Relaxed crystal structures

TiNi9Ge2 (P4/mmm), relaxed in r2SCAN:
{"group": "P4/mmm", "cell": {"a": 3.551, "c": 10.598}, "sites": [["Ti", "1a", 0, 0, 0], ["Ni", "1c", 0.5, 0.5, 0], ["Ni", "4i", 0, 0.5, 0.1686], ["Ge", "2g", 0, 0, 0.3341], ["Ni", "2h", 0.5, 0.5, 0.3355], ["Ni", "2e", 0, 0.5, 0.5]]}

Ni9Ge2Si (P4/mmm), relaxed in r2SCAN:
{"group": "P4/mmm", "cell": {"a": 3.51, "c": 10.531}, "sites": [["Si", "1a", 0, 0, 0], ["Ni", "1c", 0.5, 0.5, 0], ["Ni", "4i", 0, 0.5, 0.161], ["Ge", "2g", 0, 0, 0.3312], ["Ni", "2h", 0.5, 0.5, 0.331], ["Ni", "2e", 0, 0.5, 0.5]]}

Ni9AlGe2 (P4/mmm), relaxed in r2SCAN:
{"group": "P4/mmm", "cell": {"a": 3.529, "c": 10.603}, "sites": [["Al", "1a", 0, 0, 0], ["Ni", "1c", 0.5, 0.5, 0], ["Ni", "4i", 0, 0.5, 0.1664], ["Ge", "2g", 0, 0, 0.3319], ["Ni", "2h", 0.5, 0.5, 0.3341], ["Ni", "2e", 0, 0.5, 0.5]]}

TiNi9Ge2 (Cmmm), relaxed in r2SCAN:
{"group": "Cmmm", "cell": {"a": 5.009, "b": 15.008, "c": 3.557}, "sites": [["Ti", "2a", 0, 0, 0], ["Ge", "4i", 0, 0.3352, 0], ["Ni", "2b", 0.5, 0, 0], ["Ni", "4i", 0, 0.1683, 0], ["Ni", "8q", 0.2489, 0.0837, 0.5], ["Ni", "4f", 0.25, 0.25, 0.5]]}

TiNi9Ge2 (P-3m1), relaxed in r2SCAN:
{"group": "P-3m1", "cell": {"a": 5.014, "c": 6.14}, "sites": [["Ti", "1a", 0, 0, 0], ["Ni", "3e", 0.5, 0, 0], ["Ge", "2d", "1/3", "2/3", 0.3239], ["Ni", "6i", 0.8333, 0.1667, 0.3342]]}

Ni9Ge2Si (P-3m1), relaxed in r2SCAN:
{"group": "P-3m1", "cell": {"a": 4.965, "c": 6.078}, "sites": [["Si", "1a", 0, 0, 0], ["Ni", "3e", 0.5, 0, 0], ["Ge", "2d", "1/3", "2/3", 0.3352], ["Ni", "6i", 0.8349, 0.1651, 0.3294]]}

Ni9Ge2Si (P-3m1), relaxed in r2SCAN:
{"group": "P-3m1", "cell": {"a": 3.947, "c": 9.674}, "sites": [["Si", "1a", 0, 0, 0], ["Ni", "2c", 0, 0, 0.2445], ["Ni", "1b", 0, 0, 0.5], ["Ge", "2d", "1/3", "2/3", 0.6675], ["Ni", "2d", "1/3", "2/3", 0.9203], ["Ni", "2d", "1/3", "2/3", 0.1646], ["Ni", "2d", "1/3", "2/3", 0.4156]]}
